Relaxed structures: P4/nmm PrSF(001) on I-4 Cu2ZnSnS4(100)

4 cells of PrSF(001) on 1 of Cu2ZnSnS4(100), with [110] along [010]; the film is strained by −3.9% and −4.1% in the plane and +4.6% along its normal. The learned potential PET-MAD placed the film on the substrate, for up to three pairs of terminations. DFT then relaxed up to 6 Å on each side of the interface, with the rest of the substrate held and the rest of the film rigid, and the same atoms of each slab alone.

The interface (18 Cu, 24 F, 24 Pr, 60 S, 9 Sn and 9 Zn atoms), relaxed in r2SCAN+rVV10:
144
Lattice="5.3958 0 0 0 10.7689 0 0 0 60.48" pbc="T T F"
S 1.429 9.623 6.789
S 3.938 6.584 6.854
Sn 2.661 8.156 8.103
Cu 0.255 10.191 8.495
Zn 5.148 5.97 8.553
Cu 2.686 2.675 9.321
S 1.24 1.166 9.647
S 4.138 4.163 9.699
S 1.423 6.748 9.797
S 4.058 9.38 9.778
Cu 2.729 5.372 11.074
Cu 0.019 8.05 11.058
Zn 2.709 10.719 11.072
Sn 0.029 2.676 11.162
S 4.102 6.687 12.374
S 1.262 9.462 12.412
S 3.975 1.28 12.537
S 1.463 4.11 12.508
Cu 0 0 13.8
Cu 2.698 2.692 13.8
Zn 0 5.385 13.8
Sn 2.698 8.077 13.8
S 1.393 1.3 15.071
S 3.968 4.085 15.105
S 1.305 6.684 15.228
S 4.125 9.469 15.193
Zn 2.698 0 16.498
Sn 0 2.692 16.498
Cu 2.698 5.385 16.498
Cu 0 8.077 16.498
S 4.091 6.684 17.768
S 1.27 9.469 17.803
S 4.003 1.3 17.925
S 1.428 4.085 17.891
Cu 0 0 19.196
Cu 2.698 2.692 19.196
Zn 0 5.385 19.196
Sn 2.698 8.077 19.196
S 1.393 1.3 20.466
S 3.968 4.085 20.501
S 1.305 6.684 20.623
S 4.125 9.469 20.589
Zn 2.698 0 21.894
Sn 0 2.692 21.894
Cu 2.698 5.385 21.894
Cu 0 8.077 21.894
S 4.091 6.684 23.164
S 1.27 9.469 23.199
S 4.003 1.3 23.321
S 1.428 4.085 23.287
Cu 0 0 24.592
Cu 2.698 2.692 24.592
Zn 0 5.385 24.592
Sn 2.698 8.077 24.592
S 1.434 1.271 25.869
S 3.93 4.113 25.891
S 1.294 6.68 26.02
S 4.145 9.458 25.982
Sn 5.362 2.665 27.214
Cu 2.646 5.353 27.331
Cu 5.37 8.043 27.332
Zn 2.723 10.725 27.34
S 3.963 6.753 28.587
S 1.378 9.34 28.593
S 1.249 4.131 28.698
S 4.173 1.188 28.767
Cu 2.711 2.672 29.174
Zn 0.166 5.896 29.845
Cu 5.246 10.212 29.854
Sn 2.742 8.146 30.31
S 1.554 6.425 31.445
S 3.888 9.816 31.479
S 4.053 6.688 33.644
S 4.05 1.392 33.664
S 1.338 3.988 33.652
S 1.334 9.441 33.665
Pr 1.344 6.725 34.627
Pr 4.042 9.415 34.611
Pr 1.346 1.336 34.711
Pr 4.042 4.033 34.715
F 2.693 2.685 36.331
F 5.394 2.686 36.334
F 0.006 5.378 36.308
F 2.684 5.379 36.307
F 2.696 8.065 36.285
F 5.389 8.065 36.288
F 2.704 10.76 36.307
F 5.382 10.76 36.309
Pr 4.043 6.728 37.936
Pr 1.345 9.409 37.929
Pr 4.044 1.331 37.962
Pr 1.345 4.035 37.964
S 1.345 1.337 38.895
S 4.043 4.029 38.895
S 1.345 6.722 38.895
S 4.043 9.414 38.895
S 4.043 1.337 40.965
S 1.345 4.029 40.965
S 4.043 6.721 40.965
S 1.345 9.413 40.965
Pr 1.344 1.335 41.91
Pr 4.042 4.027 41.91
Pr 1.344 6.72 41.91
Pr 4.042 9.412 41.91
F 2.694 2.682 43.555
F 5.392 2.683 43.554
F 2.694 5.375 43.554
F 5.391 5.374 43.555
F 2.694 8.066 43.555
F 5.392 8.067 43.554
F 2.694 10.759 43.554
F 5.391 10.759 43.555
Pr 4.043 1.337 45.2
Pr 1.345 4.029 45.2
Pr 4.043 6.721 45.2
Pr 1.345 9.413 45.2
S 1.345 1.337 46.142
S 4.043 4.029 46.142
S 1.345 6.722 46.142
S 4.043 9.414 46.142
S 4.043 1.337 48.212
S 1.345 4.029 48.212
S 4.043 6.721 48.212
S 1.345 9.413 48.212
Pr 1.343 1.334 49.177
Pr 4.041 4.026 49.177
Pr 1.343 6.718 49.177
Pr 4.041 9.411 49.177
F 0.006 2.686 50.859
F 2.698 2.683 50.859
F 0 5.375 50.859
F 2.704 5.378 50.859
F 0.006 8.071 50.859
F 2.698 8.067 50.859
F 0 10.759 50.859
F 2.704 10.763 50.859
Pr 4.053 1.343 52.552
Pr 1.355 4.036 52.552
Pr 4.053 6.728 52.552
Pr 1.355 9.42 52.552
S 1.357 1.347 53.579
S 4.055 4.04 53.579
S 1.357 6.732 53.579
S 4.055 9.424 53.579

The strained slab of P4/nmm PrSF(001) alone (24 F, 24 Pr and 24 S atoms), relaxed in r2SCAN+rVV10:
72
Lattice="5.3958 0 0 0 10.7689 0 0 0 33.6" pbc="T T F"
S 4.046 1.331 6.887
S 1.348 4.023 6.887
S 4.046 6.715 6.887
S 1.348 9.408 6.887
Pr 1.348 1.331 7.912
Pr 4.046 4.023 7.912
Pr 1.348 6.715 7.912
Pr 4.046 9.408 7.912
F 0 2.678 9.556
F 2.697 2.676 9.556
F 2.699 5.37 9.556
F 5.395 5.369 9.556
F 0.001 8.063 9.556
F 2.697 8.061 9.556
F 2.698 10.755 9.556
F 5.395 10.753 9.556
Pr 4.047 1.332 11.197
Pr 1.349 4.024 11.197
Pr 4.047 6.716 11.197
Pr 1.349 9.408 11.197
S 1.349 1.332 12.145
S 4.047 4.024 12.145
S 1.349 6.716 12.145
S 4.047 9.409 12.145
S 4.047 1.331 14.215
S 1.349 4.024 14.215
S 4.047 6.716 14.215
S 1.349 9.408 14.215
Pr 1.348 1.33 15.16
Pr 4.046 4.022 15.16
Pr 1.348 6.715 15.16
Pr 4.046 9.407 15.16
F 0 2.677 16.804
F 2.698 2.677 16.805
F 0 5.369 16.805
F 2.698 5.37 16.804
F 0 8.062 16.804
F 2.698 8.061 16.805
F 0 10.754 16.805
F 2.698 10.754 16.804
Pr 4.047 1.331 18.45
Pr 1.349 4.024 18.45
Pr 4.047 6.716 18.45
Pr 1.349 9.408 18.45
S 1.349 1.332 19.392
S 4.047 4.024 19.392
S 1.349 6.716 19.392
S 4.047 9.409 19.392
S 4.047 1.331 21.462
S 1.349 4.024 21.462
S 4.047 6.716 21.462
S 1.349 9.408 21.462
Pr 1.347 1.329 22.427
Pr 4.045 4.021 22.427
Pr 1.347 6.713 22.427
Pr 4.045 9.405 22.427
F 0.011 2.681 24.109
F 2.702 2.678 24.108
F 0.004 5.37 24.108
F 2.708 5.373 24.109
F 0.011 8.066 24.109
F 2.702 8.062 24.108
F 0.004 10.754 24.108
F 2.708 10.758 24.109
Pr 4.057 1.338 25.802
Pr 1.359 4.031 25.802
Pr 4.057 6.723 25.802
Pr 1.359 9.415 25.802
S 1.361 1.342 26.829
S 4.059 4.034 26.829
S 1.361 6.727 26.829
S 4.059 9.419 26.829

The interface (18 Cu, 24 F, 24 Pr, 60 S, 9 Sn and 9 Zn atoms), relaxed in r2SCAN+rVV10:
144
Lattice="5.3958 0 0 0 10.7689 0 0 0 60.48" pbc="T T F"
S 1.843 4.797 7.141
S 3.369 6.274 7.244
Sn 2.123 8.341 8.355
Zn 5.387 5.524 8.53
Cu 2.264 3.329 8.73
Cu 0.347 10.395 9.12
S 1.499 1.409 9.663
S 4.068 4.079 9.816
S 4.008 9.297 9.828
S 1.252 6.74 10.039
Cu 2.706 5.37 11.134
Zn 2.773 10.751 11.126
Sn 0.036 2.68 11.218
Cu 5.345 8.118 11.281
S 4.066 6.667 12.485
S 1.294 9.521 12.496
S 4.011 1.289 12.611
S 1.458 4.083 12.594
Cu 0 0 13.891
Cu 2.698 2.692 13.891
Zn 0 5.385 13.891
Sn 2.698 8.077 13.891
S 1.393 1.3 15.161
S 3.968 4.085 15.196
S 1.305 6.684 15.318
S 4.125 9.469 15.284
Zn 2.698 0 16.589
Sn 0 2.692 16.589
Cu 2.698 5.385 16.589
Cu 0 8.077 16.589
S 4.091 6.684 17.859
S 1.27 9.469 17.894
S 4.003 1.3 18.016
S 1.428 4.085 17.981
Cu 0 0 19.287
Cu 2.698 2.692 19.287
Zn 0 5.385 19.287
Sn 2.698 8.077 19.287
S 1.393 1.3 20.557
S 3.968 4.085 20.592
S 1.305 6.684 20.714
S 4.125 9.469 20.679
Zn 2.698 0 21.984
Sn 0 2.692 21.984
Cu 2.698 5.385 21.984
Cu 0 8.077 21.984
S 4.091 6.684 23.255
S 1.27 9.469 23.29
S 4.003 1.3 23.412
S 1.428 4.085 23.377
Cu 0 0 24.682
Cu 2.698 2.692 24.682
Zn 0 5.385 24.682
Sn 2.698 8.077 24.682
S 1.39 1.283 25.961
S 3.927 4.1 25.988
S 1.321 6.687 26.096
S 4.107 9.517 26.08
Sn 5.333 2.656 27.331
Cu 0.079 8.173 27.326
Cu 2.71 5.445 27.439
Zn 2.603 10.718 27.435
S 4.174 6.801 28.553
S 1.327 4.074 28.693
S 1.433 9.293 28.806
S 3.898 1.361 28.902
Cu 5.183 10.488 29.516
Cu 3.033 3.195 29.813
Zn 0.066 5.55 29.976
Sn 3.372 8.432 30.307
S 3.568 4.742 31.239
S 2.039 6.27 31.213
S 1.456 9.56 33.243
S 4.118 1.474 33.265
S 1.337 4.096 33.427
S 4.223 6.953 33.411
Pr 4.098 4.169 34.318
Pr 1.47 6.867 34.317
Pr 1.425 1.468 34.359
Pr 4.149 9.588 34.359
F 0.093 0.139 35.978
F 2.788 0.141 35.98
F 0.059 2.81 35.999
F 2.78 2.817 35.981
F 0.086 5.53 35.982
F 2.79 5.53 35.969
F 0.125 8.243 35.989
F 2.794 8.234 35.975
Pr 4.136 1.494 37.635
Pr 1.433 4.183 37.604
Pr 4.146 6.876 37.606
Pr 1.445 9.564 37.635
S 1.442 1.492 38.566
S 4.14 4.184 38.566
S 1.442 6.877 38.566
S 4.14 9.569 38.566
S 4.139 1.492 40.636
S 1.442 4.184 40.636
S 4.139 6.876 40.636
S 1.442 9.568 40.636
Pr 1.44 1.49 41.581
Pr 4.138 4.183 41.581
Pr 1.44 6.875 41.581
Pr 4.138 9.567 41.581
F 0.092 0.145 43.227
F 2.79 0.145 43.225
F 0.092 2.837 43.225
F 2.79 2.837 43.227
F 0.092 5.529 43.227
F 2.79 5.53 43.225
F 0.092 8.222 43.225
F 2.79 8.221 43.227
Pr 4.139 1.492 44.871
Pr 1.441 4.184 44.871
Pr 4.139 6.876 44.871
Pr 1.441 9.568 44.871
S 1.442 1.492 45.814
S 4.14 4.184 45.814
S 1.442 6.877 45.814
S 4.14 9.569 45.814
S 4.139 1.492 47.884
S 1.442 4.184 47.884
S 4.139 6.876 47.884
S 1.442 9.568 47.884
Pr 1.439 1.489 48.848
Pr 4.137 4.181 48.848
Pr 1.439 6.873 48.848
Pr 4.137 9.566 48.848
F 0.096 0.145 50.53
F 2.801 0.149 50.53
F 0.103 2.841 50.53
F 2.794 2.838 50.53
F 0.096 5.53 50.53
F 2.801 5.534 50.53
F 0.103 8.226 50.53
F 2.794 8.222 50.53
Pr 4.149 1.498 52.223
Pr 1.451 4.191 52.223
Pr 4.149 6.883 52.223
Pr 1.451 9.575 52.223
S 1.454 1.502 53.25
S 4.151 4.194 53.25
S 1.454 6.887 53.25
S 4.151 9.579 53.25
